Relaxed structures: C2/m NbAs2(20-1) on Ibam Ba2ZnAs2(010)

4 cells of NbAs2(20-1) on 2 of Ba2ZnAs2(010), with [010] along [001]; the film is strained by +0.3% and −3.9% in the plane and +1.0% along its normal. The learned potential PET-MAD placed the film on the substrate, for up to three pairs of terminations. DFT then relaxed up to 6 Å on each side of the interface, with the rest of the substrate held and the rest of the film rigid, and the same atoms of each slab alone.

The interface (80 As, 32 Ba, 24 Nb and 16 Zn atoms), relaxed in r2SCAN+rVV10:
152
Lattice="6.543 0 0 0 13.7614 0 0 0 51.84" pbc="T T F"
Ba 3.272 1.462 6.652
Ba 6.541 5.43 6.65
Ba 3.272 8.343 6.652
Ba 6.541 12.31 6.65
As 0 2.061 7.101
As 3.267 4.833 7.101
As 0 8.942 7.101
As 3.267 11.714 7.101
Zn 1.639 3.448 8.547
Zn 4.907 3.45 8.548
Zn 1.639 10.329 8.547
Zn 4.907 10.33 8.548
As 3.272 2.05 9.932
As 0 4.838 9.934
As 3.272 8.931 9.932
As 0 11.719 9.934
Ba 0 1.338 10.389
Ba 3.27 5.554 10.391
Ba 0 8.219 10.389
Ba 3.27 12.435 10.391
Ba 3.272 2.097 13.335
Ba 0 4.784 13.335
Ba 3.272 8.978 13.335
Ba 0 11.664 13.335
As 0 1.385 13.759
As 3.272 5.495 13.759
As 0 8.266 13.759
As 3.272 12.376 13.759
Zn 1.636 0 15.204
Zn 4.907 0 15.204
Zn 1.636 6.881 15.204
Zn 4.907 6.881 15.204
As 3.272 1.385 16.65
As 0 5.495 16.65
As 3.272 8.266 16.65
As 0 12.376 16.65
Ba 0 2.097 17.073
Ba 3.272 4.784 17.073
Ba 0 8.978 17.073
Ba 3.272 11.664 17.073
Ba 3.272 1.343 20.054
Ba 0 5.537 20.054
Ba 3.272 8.224 20.054
Ba 0 12.418 20.054
As 0 2.055 20.477
As 3.272 4.826 20.477
As 0 8.936 20.477
As 3.272 11.706 20.477
Zn 1.636 3.44 21.922
Zn 4.907 3.44 21.922
Zn 1.636 10.321 21.922
Zn 4.907 10.321 21.922
As 3.272 2.055 23.368
As 0 4.826 23.368
As 3.272 8.936 23.368
As 0 11.706 23.368
Ba 0 1.343 23.791
Ba 3.272 5.537 23.791
Ba 0 8.224 23.791
Ba 3.272 12.418 23.791
Ba 3.289 2.156 26.7
Ba 6.53 11.646 26.731
Ba 0.045 4.79 26.774
Ba 3.267 8.967 26.791
As 0.007 1.437 27.101
As 3.257 12.353 27.129
As 3.312 5.607 27.167
As 6.54 8.326 27.27
Zn 1.612 0.038 28.498
Zn 4.923 0.035 28.519
Zn 1.607 6.897 28.724
Zn 5 6.863 28.685
As 3.3 1.419 29.864
As 6.494 12.418 29.913
As 0.088 5.456 30.03
As 3.164 8.187 30.309
Ba 3.381 4.75 30.395
Ba 3.194 11.897 30.509
Ba 0.072 1.956 30.588
Ba 6.423 9.074 30.606
As 2.716 7.475 32.917
As 1.155 10.535 33.124
As 4.376 10.453 33.128
As 4.357 0.563 33.218
As 2.628 3.538 33.172
As 5.854 3.66 33.166
As 1.136 0.534 33.311
As 5.88 7.42 33.283
Nb 1.036 5.536 33.923
Nb 4.291 5.536 34.05
Nb 5.974 12.4 33.998
Nb 2.72 12.415 34.086
Nb 2.719 9.53 35.02
Nb 1.019 2.701 35.081
Nb 4.292 2.685 35.083
Nb 5.991 9.58 35.059
As 5.935 0.705 35.633
As 1.057 7.571 35.609
As 2.657 0.729 35.688
As 4.374 7.598 35.668
As 2.651 4.673 35.931
As 5.946 4.677 35.94
As 1.075 11.523 35.95
As 4.348 11.52 35.952
As 1.048 2.959 37.8
As 4.32 2.963 37.794
As 2.691 9.835 37.784
As 5.963 9.842 37.794
As 2.688 0.04 38.028
As 5.96 0.04 38.028
As 1.053 6.921 38.028
As 4.324 6.921 38.028
Nb 2.687 4.937 38.642
Nb 5.959 4.937 38.642
Nb 1.052 11.818 38.642
Nb 4.323 11.818 38.642
Nb 2.688 2.094 39.749
Nb 5.96 2.094 39.749
Nb 1.052 8.974 39.749
Nb 4.324 8.974 39.749
As 1.052 0.109 40.364
As 4.323 0.109 40.364
As 2.687 6.99 40.364
As 5.959 6.99 40.364
As 1.052 4.074 40.594
As 4.324 4.074 40.594
As 2.688 10.955 40.594
As 5.96 10.955 40.594
As 2.693 2.37 42.455
As 5.965 2.37 42.455
As 1.058 9.251 42.455
As 4.329 9.251 42.455
As 2.691 6.351 42.722
As 5.963 6.351 42.722
As 1.056 13.232 42.722
As 4.327 13.232 42.722
Nb 1.056 4.363 43.306
Nb 4.328 4.363 43.306
Nb 2.692 11.244 43.306
Nb 5.963 11.244 43.306
Nb 1.056 1.522 44.382
Nb 4.328 1.522 44.382
Nb 2.692 8.402 44.382
Nb 5.963 8.402 44.382
As 1.061 6.449 45.02
As 4.332 6.449 45.02
As 2.696 13.33 45.02
As 5.968 13.33 45.02
As 2.695 3.43 45.265
As 5.966 3.43 45.265
As 1.059 10.311 45.265
As 4.33 10.311 45.265

The strained slab of C2/m NbAs2(20-1) alone (48 As and 24 Nb atoms), relaxed in r2SCAN+rVV10:
72
Lattice="6.543 0 0 0 13.7614 0 0 0 25.6" pbc="T T F"
As 2.67 3.627 6.729
As 5.942 3.627 6.729
As 1.036 10.508 6.729
As 4.307 10.508 6.729
As 1.035 0.626 6.908
As 4.307 0.626 6.908
As 2.67 7.507 6.908
As 5.942 7.507 6.908
Nb 1.035 5.555 7.607
Nb 4.306 5.555 7.607
Nb 2.671 12.436 7.607
Nb 5.943 12.436 7.607
Nb 1.035 2.741 8.696
Nb 4.306 2.741 8.696
Nb 2.671 9.622 8.695
Nb 5.943 9.622 8.696
As 2.671 0.748 9.23
As 5.942 0.748 9.23
As 1.035 7.628 9.23
As 4.307 7.628 9.23
As 2.67 4.708 9.538
As 5.942 4.708 9.538
As 1.036 11.588 9.538
As 4.307 11.588 9.538
As 1.036 2.996 11.404
As 4.307 2.996 11.404
As 2.671 9.877 11.404
As 5.943 9.877 11.405
As 2.672 0.078 11.639
As 5.944 0.078 11.639
As 1.036 6.959 11.639
As 4.308 6.959 11.639
Nb 2.671 4.975 12.254
Nb 5.943 4.975 12.254
Nb 1.035 11.855 12.254
Nb 4.307 11.855 12.254
Nb 2.672 2.131 13.36
Nb 5.943 2.131 13.36
Nb 1.036 9.012 13.36
Nb 4.307 9.012 13.36
As 1.035 0.147 13.975
As 4.307 0.147 13.975
As 2.671 7.027 13.975
As 5.943 7.027 13.975
As 1.036 4.112 14.205
As 4.308 4.112 14.205
As 2.672 10.993 14.205
As 5.943 10.993 14.205
As 2.677 2.408 16.066
As 5.949 2.408 16.066
As 1.042 9.289 16.066
As 4.313 9.289 16.066
As 2.675 6.389 16.333
As 5.947 6.389 16.333
As 1.039 13.269 16.333
As 4.311 13.269 16.333
Nb 1.04 4.401 16.917
Nb 4.311 4.401 16.917
Nb 2.676 11.282 16.917
Nb 5.947 11.282 16.917
Nb 1.04 1.56 17.993
Nb 4.311 1.56 17.993
Nb 2.676 8.44 17.993
Nb 5.947 8.44 17.993
As 1.044 6.487 18.632
As 4.316 6.487 18.632
As 2.68 13.367 18.632
As 5.952 13.367 18.632
As 2.678 3.468 18.876
As 5.95 3.468 18.876
As 1.043 10.349 18.876
As 4.314 10.349 18.876
